Relaxed point defects in In2Se2S (I41md)

Each is one defect in a periodic cell, named by the atoms that it adds and removes. Nearby atoms may have rearranged, and its site needn't be the most stable one. Unless it was free, the lattice is the bulk crystal's, which may come from another functional.

In in place of one S atom (In21S9Se20, charge +3), relaxed in r2SCAN+rVV10:
50
Lattice="0 0 -11.9517 11.1318 3.7106 -5.9759 3.7106 -11.1318 -5.9759" pbc="T T T"
In 13.117 -3.48 -20.999
S 12.719 -7.388 -18.671
Se 9.267 -4.027 -18.478
Se 13.088 -3.297 -18.379
In 10.847 -1.902 -18.039
In 11.492 -5.292 -17.871
In 11.002 1.883 -17.836
S 7.418 -7.766 -16.425
S 7.399 0.373 -16.418
Se 10.916 -2.01 -15.453
Se 3.905 -5.404 -15.442
Se 11.08 -5.501 -15.29
Se 11.186 1.85 -15.263
Se 3.649 -9.27 -15.248
In 9.353 -7.583 -15.027
In 5.527 -7.417 -14.96
In 9.3 0.008 -14.972
In 5.465 0.181 -15.014
In 12.764 -7.381 -14.693
S 7.407 -3.711 -13.518
Se 9.209 -7.675 -12.42
Se 5.344 -7.2 -12.365
Se 9.494 -0.234 -12.376
Se 5.636 0.274 -12.409
Se 12.936 -7.273 -12.172
Se 1.921 -0.167 -12.207
In 7.363 -1.797 -12.054
In 7.464 -5.621 -12.049
In 7.051 -9.08 -11.862
In 7.811 1.656 -11.848
S 3.643 -3.932 -10.488
S 11.194 -3.471 -10.505
Se 7.464 -5.632 -9.463
Se 7.374 -1.798 -9.465
Se 7.226 -9.099 -9.27
Se 7.591 1.676 -9.258
In 5.61 -3.737 -9.115
In 9.233 -3.692 -9.129
In 1.713 -3.941 -9.041
S 4.193 -7.519 -7.424
S 10.608 0.084 -7.433
S 2.176 -0.042 -6.752
Se 5.598 -3.432 -6.514
Se 1.758 -4.102 -6.419
In 3.981 -5.532 -6.076
In 3.868 -9.326 -5.867
In 3.394 -2.13 -5.922
In 0.033 -0.015 -5.225
Se 3.761 -1.91 -3.34
In 2.025 -0.045 -2.794

In in place of one S atom (In21S9Se20, charge -1), relaxed in r2SCAN+rVV10:
50
Lattice="0 0 -11.9517 11.1318 3.7106 -5.9759 3.7106 -11.1318 -5.9759" pbc="T T T"
In 13.052 -3.761 -20.899
S 11.02 -7.422 -19.306
Se 13.054 -3.785 -18.293
Se 9.186 -3.676 -18.275
In 11.158 1.975 -18.062
In 11.16 -1.953 -17.864
In 11.061 -5.498 -17.839
S 7.419 -7.326 -16.322
S 7.42 0.069 -16.314
Se 3.694 -9.369 -15.421
Se 11.16 1.968 -15.427
In 13.049 -7.467 -15.27
Se 3.671 -5.519 -15.285
Se 11.093 -5.445 -15.276
Se 11.13 -1.883 -15.262
In 5.462 -7.463 -14.931
In 9.374 -7.367 -14.881
In 5.459 0.008 -14.883
In 9.373 0.095 -14.912
S 7.478 -3.7 -13.316
Se 12.906 -7.462 -12.514
Se 1.943 0.011 -12.513
Se 5.529 -7.488 -12.33
Se 9.404 -7.371 -12.277
Se 5.44 -0.056 -12.283
Se 9.319 0.116 -12.301
In 7.544 -9.203 -11.883
In 7.434 -5.664 -11.91
In 7.432 -1.743 -11.899
In 7.27 1.793 -11.851
In 11.113 3.332 -11.76
S 3.716 -3.694 -10.376
S 11.102 -3.734 -10.37
Se 7.423 -9.224 -9.321
Se 7.401 -5.654 -9.312
Se 7.434 -1.776 -9.302
Se 7.271 1.75 -9.288
In 1.775 -3.652 -8.94
In 5.649 -3.714 -8.936
In 9.182 -3.723 -8.913
S 3.631 -7.375 -7.422
S 11.221 -0.076 -7.417
S 3.838 -0.017 -7.354
Se 5.674 -3.78 -6.346
Se 1.816 -3.629 -6.335
In 3.69 -9.423 -6.111
In 3.692 -5.49 -5.931
In 3.838 -1.932 -5.876
Se 3.872 -2.02 -3.316
In 1.782 -0.134 -3.318

In in place of one S atom (In21S9Se20, charge +2, atomic moments summing to 0.6 μB), relaxed in r2SCAN+rVV10:
50
Lattice="0 0 -11.9517 11.1318 3.7106 -5.9759 3.7106 -11.1318 -5.9759" pbc="T T T"
In 13.137 -3.44 -20.853
S 11.959 -7.408 -19.195
Se 9.248 -3.908 -18.316
Se 13.135 -3.479 -18.267
In 11.369 -5.398 -17.854
In 10.996 -1.932 -17.938
In 11.09 1.957 -17.925
S 7.734 -7.447 -16.271
S 7.115 0.025 -16.278
Se 3.919 -5.384 -15.352
Se 10.921 -2.044 -15.354
Se 3.808 -9.132 -15.289
Se 11.505 -5.538 -15.269
Se 11.018 1.696 -15.302
In 13.38 -7.427 -14.944
In 5.747 -7.237 -14.935
In 9.091 -0.196 -14.93
In 9.703 -7.473 -14.833
In 5.15 0.032 -14.836
S 7.503 -3.731 -13.354
In 11.089 3.698 -13.387
Se 5.474 -7.248 -12.366
Se 9.382 -0.158 -12.361
Se 12.919 -7.364 -12.298
Se 1.947 -0.081 -12.278
Se 9.347 -7.643 -12.245
Se 5.503 0.148 -12.247
In 7.201 -9.16 -11.902
In 7.558 -5.661 -11.901
In 7.335 -1.798 -11.917
In 7.611 1.711 -11.894
S 3.617 -3.83 -10.341
S 11.212 -3.579 -10.339
Se 7.023 -9.219 -9.319
Se 7.456 -5.64 -9.313
Se 7.382 -1.786 -9.329
Se 7.827 1.776 -9.312
In 5.618 -3.732 -8.978
In 9.219 -3.691 -8.965
In 1.699 -3.989 -8.898
S 3.974 -7.459 -7.389
S 10.916 0.009 -7.399
S 2.805 -0.038 -7.226
Se 5.582 -3.51 -6.375
Se 1.7 -3.989 -6.314
In 3.775 -9.402 -5.958
In 3.861 -5.508 -5.988
In 3.444 -2.046 -5.907
Se 3.342 -1.893 -3.325
In 1.47 -0.007 -2.976

In in place of one Se atom (In21S10Se19, charge +1), relaxed in r2SCAN+rVV10:
50
Lattice="0 0 -11.9517 11.1318 3.7106 -5.9759 3.7106 -11.1318 -5.9759" pbc="T T T"
In 12.815 -2.902 -20.841
S 11.817 -7.412 -19.195
Se 9.14 -3.906 -18.414
Se 13.028 -3.458 -18.344
In 11.077 1.953 -17.967
In 11.235 -5.421 -17.943
In 10.844 -1.937 -17.875
In 4.157 -9.329 -17.604
S 7.525 -7.3 -16.546
S 7.425 0.124 -16.406
Se 3.932 -5.601 -15.508
In 5.404 -7.94 -15.428
Se 11.14 -5.389 -15.34
Se 10.998 -1.904 -15.314
Se 11.116 1.959 -15.336
In 9.364 -7.383 -15.028
In 5.489 0.078 -14.97
In 9.291 0.074 -14.89
In 12.904 -7.24 -14.747
S 7.252 -3.624 -13.532
In 3.783 -10.431 -13.066
Se 5.429 -7.573 -12.757
Se 9.282 -7.386 -12.425
Se 5.561 0.205 -12.369
Se 2.065 -0.244 -12.323
Se 9.409 -0.095 -12.307
Se 13.076 -7.179 -12.154
In 7.245 -5.655 -12.225
In 7.392 -9.186 -12.019
In 7.343 -1.747 -12.014
In 7.623 1.777 -11.818
S 3.589 -3.653 -10.509
S 11.1 -3.533 -10.403
S 11.114 3.566 -10.271
Se 7.272 -5.624 -9.601
Se 7.374 -9.165 -9.417
Se 7.345 -1.748 -9.416
Se 7.517 1.86 -9.229
In 5.546 -3.671 -9.107
In 9.064 -3.736 -9.076
In 1.719 -3.733 -8.997
S 4.006 -7.628 -7.454
S 10.831 -0.031 -7.407
S 3.199 -0.088 -7.303
Se 5.649 -3.686 -6.509
Se 1.803 -3.913 -6.408
In 3.835 -5.608 -6.181
In 3.655 -2.064 -5.948
Se 3.786 -1.952 -3.361
In 2.008 -0.021 -2.947

In in place of one Se atom (In21S10Se19, charge +3), loosely relaxed in r2SCAN+rVV10:
50
Lattice="0 0 -11.9517 11.1318 3.7106 -5.9759 3.7106 -11.1318 -5.9759" pbc="T T T"
In 12.955 -3.595 -20.775
S 11.924 -7.422 -19.057
Se 9.26 -3.706 -18.363
Se 13.094 -3.518 -18.242
In 11.039 -1.76 -18.006
In 11.234 -5.4 -17.823
In 11.129 2.2 -17.816
S 7.53 0.051 -16.591
S 7.259 -7.127 -16.261
Se 3.571 -5.539 -15.499
Se 11.118 -1.939 -15.436
Se 11.113 -5.514 -15.235
In 5.582 0 -15.194
Se 11.154 1.897 -15.236
In 9.28 -7.396 -14.991
In 9.341 -0.045 -15.013
In 12.657 -7.636 -14.794
In 5.909 -6.148 -14.532
In 3.65 -10.301 -13.816
S 7.391 -4.162 -13.391
Se 5.511 -0.027 -12.577
Se 9.332 -7.755 -12.388
Se 9.316 -0.299 -12.437
Se 5.396 -7.321 -12.266
Se 12.914 -7.128 -12.232
In 7.258 -1.966 -12.174
Se 1.927 0.282 -12.207
In 7.191 -9.26 -12.061
In 7.545 1.609 -11.982
In 7.58 -5.923 -11.64
S 3.724 -3.688 -10.463
S 11.228 -4.029 -10.388
S 3.703 -10.522 -9.697
Se 7.464 -1.935 -9.583
Se 7.422 -9.295 -9.465
Se 7.232 1.645 -9.385
Se 7.453 -5.759 -9.108
In 1.823 -3.83 -8.998
In 5.651 -3.78 -9.015
In 9.234 -3.813 -9
S 3.922 -7.06 -7.974
S 11.088 0.276 -7.355
In 3.711 -9.337 -7.273
S 2.741 -0.084 -7.317
Se 1.699 -3.939 -6.403
Se 5.602 -3.535 -6.423
In 3.832 -5.505 -6.152
In 3.455 -2.042 -6.026
Se 3.835 -2.057 -3.432
In 2.171 -0.202 -2.805

In in place of one Se atom (In21S10Se19, charge -1), relaxed in r2SCAN+rVV10:
50
Lattice="0 0 -11.9517 11.1318 3.7106 -5.9759 3.7106 -11.1318 -5.9759" pbc="T T T"
In 13.022 -4.198 -21.375
S 11.595 -7.38 -19.231
Se 13.015 -3.625 -18.611
Se 9.16 -3.761 -18.36
In 11.092 -1.914 -18.137
In 11.073 1.986 -17.965
In 11.206 -5.367 -17.887
In 3.861 -9.24 -17.312
S 7.749 -6.978 -16.503
S 7.369 -0.01 -16.396
In 5.627 -7.816 -15.496
Se 11.111 -1.864 -15.508
Se 3.749 -5.795 -15.431
Se 11.274 -5.344 -15.282
Se 11.042 1.952 -15.329
In 9.298 -0.038 -14.959
In 9.497 -7.296 -14.93
In 5.456 -0.019 -14.926
In 13.008 -7.251 -14.802
In 3.547 -10.234 -13.544
S 7.248 -3.624 -13.428
Se 5.535 -7.54 -12.741
Se 9.377 -0.082 -12.362
Se 9.336 -7.372 -12.334
Se 5.531 0.143 -12.331
Se 12.968 -7.298 -12.228
Se 1.955 -0.087 -12.244
In 7.288 -5.656 -12.113
In 7.416 -9.19 -11.995
In 7.371 -1.759 -11.908
In 7.557 1.783 -11.868
S 10.9 -3.352 -10.49
S 3.615 -3.543 -10.45
Se 7.245 -5.604 -9.494
Se 7.444 -9.186 -9.383
Se 7.305 -1.716 -9.322
Se 7.563 1.881 -9.28
In 1.732 -3.677 -8.961
In 9.077 -3.711 -9.02
In 5.539 -3.647 -9.001
S 10.899 0.094 -7.494
S 3.809 -7.637 -7.305
S 3.47 -0.096 -7.326
Se 1.765 -3.836 -6.385
Se 5.613 -3.726 -6.412
In 3.752 -5.614 -6.02
In 3.654 -2.044 -5.888
S 0.062 0.018 -4.357
Se 3.691 -1.98 -3.291
In 1.974 0.041 -2.861

In in place of one Se atom (In21S10Se19, charge -3), relaxed in r2SCAN+rVV10:
50
Lattice="0 0 -11.9517 11.1318 3.7106 -5.9759 3.7106 -11.1318 -5.9759" pbc="T T T"
In 12.879 -4.055 -21.252
S 11.281 -7.325 -19.387
Se 13.061 -3.497 -18.406
Se 9.172 -3.786 -18.238
In 11.104 1.947 -17.984
In 11.315 -5.355 -17.949
In 11.067 -1.939 -17.938
S 7.43 0.075 -16.387
S 7.566 -6.556 -16.271
Se 3.724 -5.78 -15.408
Se 11.223 1.84 -15.365
Se 11.417 -5.438 -15.34
Se 10.968 -1.995 -15.308
In 5.622 -7.826 -15.171
In 9.442 -7.168 -14.978
In 5.459 -0.05 -15.001
In 12.981 -7.514 -14.907
In 9.341 0.024 -14.905
In 3.644 -10.004 -14.486
S 7.567 -3.579 -13.324
Se 9.331 -7.453 -12.377
Se 12.88 -7.505 -12.366
Se 2.005 -0.202 -12.365
Se 5.557 0.026 -12.412
Se 5.467 -7.234 -12.323
Se 9.402 0.135 -12.299
In 7.242 -9.101 -12.007
In 7.442 -5.609 -11.995
In 7.409 1.864 -12.003
In 7.558 -1.697 -11.826
S 3.673 -3.954 -10.468
S 11.179 3.47 -10.415
S 10.854 -2.793 -10.292
Se 7.395 -9.261 -9.394
Se 7.549 -5.588 -9.374
Se 7.308 1.859 -9.426
Se 7.143 -1.712 -9.273
In 1.758 -3.912 -8.992
In 5.595 -3.853 -9.02
In 9.103 -3.498 -8.871
S 3.856 -7.625 -7.367
S 3.403 -0.025 -7.351
S 10.841 -0.009 -7.41
Se 1.807 -3.899 -6.407
Se 5.618 -3.748 -6.437
In 3.799 -5.679 -5.979
In 3.647 -2.041 -6.017
In 3.769 -9.339 -5.455
Se 3.762 -2.033 -3.419
In 1.955 -0.102 -2.954

In in place of one Se atom (In21S10Se19, charge +2, atomic moments summing to 0.7 μB), relaxed in r2SCAN+rVV10:
50
Lattice="0 0 -11.9517 11.1318 3.7106 -5.9759 3.7106 -11.1318 -5.9759" pbc="T T T"
In 12.775 -2.786 -20.903
S 12.254 -7.358 -19.084
Se 9.175 -3.962 -18.478
Se 13.03 -3.305 -18.393
In 11.369 -5.33 -17.987
In 10.776 -1.899 -17.907
In 11.102 1.978 -17.911
In 4.147 -9.325 -17.613
S 7.439 -7.263 -16.562
S 7.487 0.21 -16.46
Se 3.956 -5.586 -15.519
In 5.342 -7.958 -15.424
Se 11.166 -5.379 -15.384
Se 10.965 -1.911 -15.347
Se 11.159 1.976 -15.257
In 9.337 -7.35 -15.126
In 5.549 0.116 -15.041
In 9.309 0.089 -14.895
In 12.887 -7.239 -14.732
S 7.032 -3.647 -13.527
In 3.919 -10.624 -12.734
Se 5.308 -7.724 -12.737
Se 9.186 -7.378 -12.511
Se 5.614 0.34 -12.442
Se 2.1 -0.229 -12.256
Se 9.418 -0.195 -12.321
In 7.13 -5.673 -12.216
Se 13.082 -7.17 -12.147
In 7.356 -9.198 -12.029
In 7.256 -1.745 -12.044
In 7.765 1.77 -11.829
S 3.561 -3.697 -10.527
S 11.066 -3.426 -10.466
S 11.172 3.392 -10.191
Se 7.253 -5.621 -9.606
Se 7.384 -9.158 -9.438
Se 7.289 -1.732 -9.446
Se 7.504 1.885 -9.254
In 5.517 -3.669 -9.129
In 9.041 -3.7 -9.139
In 1.718 -3.788 -8.989
S 4.089 -7.651 -7.481
S 10.786 0.038 -7.398
S 2.904 -0.151 -7.181
Se 5.647 -3.638 -6.529
Se 1.799 -4.034 -6.398
In 3.922 -5.641 -6.194
In 3.574 -2.164 -5.88
Se 3.86 -1.951 -3.316
In 2.093 -0.035 -2.873

In in place of one Se atom (In21S10Se19, charge -2, atomic moments summing to 0.6 μB), relaxed in r2SCAN+rVV10:
50
Lattice="0 0 -11.9517 11.1318 3.7106 -5.9759 3.7106 -11.1318 -5.9759" pbc="T T T"
In 12.95 -4.128 -21.293
S 11.358 -7.367 -19.344
Se 13.025 -3.574 -18.497
Se 9.164 -3.764 -18.275
In 11.086 -1.927 -18.02
In 11.094 1.975 -17.973
In 11.247 -5.384 -17.927
S 7.411 0.094 -16.376
S 7.608 -6.719 -16.339
Se 3.725 -5.815 -15.408
Se 11.028 -1.922 -15.387
In 5.61 -7.843 -15.294
Se 11.356 -5.414 -15.322
Se 11.165 1.901 -15.349
In 5.456 -0.024 -14.969
In 12.983 -7.441 -14.878
In 9.455 -7.228 -14.941
In 9.324 0.022 -14.907
In 3.695 -10.03 -14.208
S 7.505 -3.611 -13.371
Se 5.501 -7.34 -12.495
Se 5.527 0.049 -12.376
Se 9.349 -7.433 -12.341
Se 12.91 -7.414 -12.318
Se 1.968 -0.113 -12.312
Se 9.385 0.055 -12.307
In 7.315 -9.133 -11.995
In 7.403 -5.628 -12.027
In 7.475 -1.729 -11.876
In 7.439 1.827 -11.948
S 3.655 -3.87 -10.457
S 10.904 -3.037 -10.357
S 11.176 3.51 -10.386
Se 7.385 -9.241 -9.387
Se 7.442 -5.612 -9.404
Se 7.381 1.847 -9.365
Se 7.209 -1.732 -9.303
In 1.759 -3.817 -8.972
In 5.577 -3.794 -9.003
In 9.101 -3.592 -8.922
S 3.435 -0.031 -7.365
S 10.904 0.043 -7.444
S 3.854 -7.587 -7.339
Se 1.78 -3.847 -6.39
Se 5.615 -3.713 -6.417
In 3.774 -5.612 -5.987
In 3.642 -2.013 -5.982
In 3.777 -9.271 -5.443
Se 3.742 -2.006 -3.384
In 1.944 -0.067 -2.916
